Relaxed structures from a DFT study of the aqueous cleavage of the Si-O bond of Si(CH3)3-OSiH3 (a cluster model of a low-k organosilicate) by HCl; 3 further explicit waters, its parts already together

They can include metastable forms and fragments. Learned potentials proposed many of the starting structures.

The reactants' complex (3 C, 1 Cl, 19 H, 4 O and 2 Si atoms, singlet), relaxed in B3LYP-D4 in a continuum of water:
29
pbc="F F F"
C -2.237 0.522 0.955
Si -1.18 0.537 -0.575
C -2.169 0.962 -2.095
C 0.306 1.636 -0.375
O -0.582 -1.043 -0.778
Si -1.038 -2.336 -1.718
Cl 3.616 1.51 2.623
O 1.174 -0.327 3.023
O 1.486 -1.533 0.81
O 3.459 -0.141 0.024
H -1.648 0.22 1.837
H -2.649 1.527 1.149
H -3.081 -0.179 0.848
H -3.016 0.27 -2.235
H -1.544 0.935 -3.003
H -2.581 1.98 -1.997
H 0.988 1.545 -1.236
H 0.867 1.383 0.538
H -0.012 2.688 -0.298
H -2.461 -2.668 -1.47
H -0.85 -2.014 -3.152
H -0.172 -3.472 -1.333
H 0.696 -1.364 0.215
H 1.922 0.327 2.97
H 0.364 0.209 3.019
H 1.291 -1.08 1.725
H 2.286 -0.998 0.42
H 3.57 0.459 0.811
H 3.194 0.444 -0.704

The products' complex (3 C, 1 Cl, 19 H, 4 O and 2 Si atoms, singlet), relaxed in B3LYP-D4 in a continuum of water:
29
pbc="F F F"
C 2.479 2.928 -0.428
Si 1.581 1.304 -0.348
C 2.155 0.237 1.061
C -0.265 1.501 -0.401
O -1.299 -1.787 1.072
Si -1.031 -1.292 2.627
Cl 2.116 0.24 -2.128
O 0.163 -2.402 -1.187
O -3.279 -0.814 -0.414
O -1.824 -1.216 -2.69
H 2.171 3.51 -1.312
H 2.242 3.52 0.473
H 3.569 2.78 -0.465
H 3.251 0.127 1.051
H 1.705 -0.766 1.007
H 1.861 0.699 2.018
H -0.577 2.066 -1.294
H -0.599 2.053 0.493
H -0.768 0.523 -0.408
H -2.166 -1.674 3.507
H -0.849 0.179 2.706
H 0.201 -1.975 3.081
H -2.087 -1.423 0.571
H 0.922 -1.805 -1.287
H -0.229 -2.18 -0.31
H -4.066 -1.379 -0.44
H -2.843 -0.928 -1.298
H -1.061 -1.645 -2.226
H -1.47 -0.381 -3.032

A reactant or product on its own (3 C, 1 Cl, 9 H and 1 Si atoms, singlet), relaxed in B3LYP-D4 in a continuum of water:
14
pbc="F F F"
C 0.917 1.414 0.605
Si 0.269 -0.114 -0.232
C -1.221 0.234 -1.288
C -0.021 -1.508 0.963
Cl 1.806 -0.77 -1.557
H 1.835 1.197 1.174
H 1.137 2.206 -0.128
H 0.158 1.796 1.309
H -1.01 1.02 -2.03
H -2.051 0.579 -0.647
H -1.552 -0.672 -1.82
H -0.345 -2.421 0.439
H 0.891 -1.737 1.537
H -0.813 -1.222 1.676
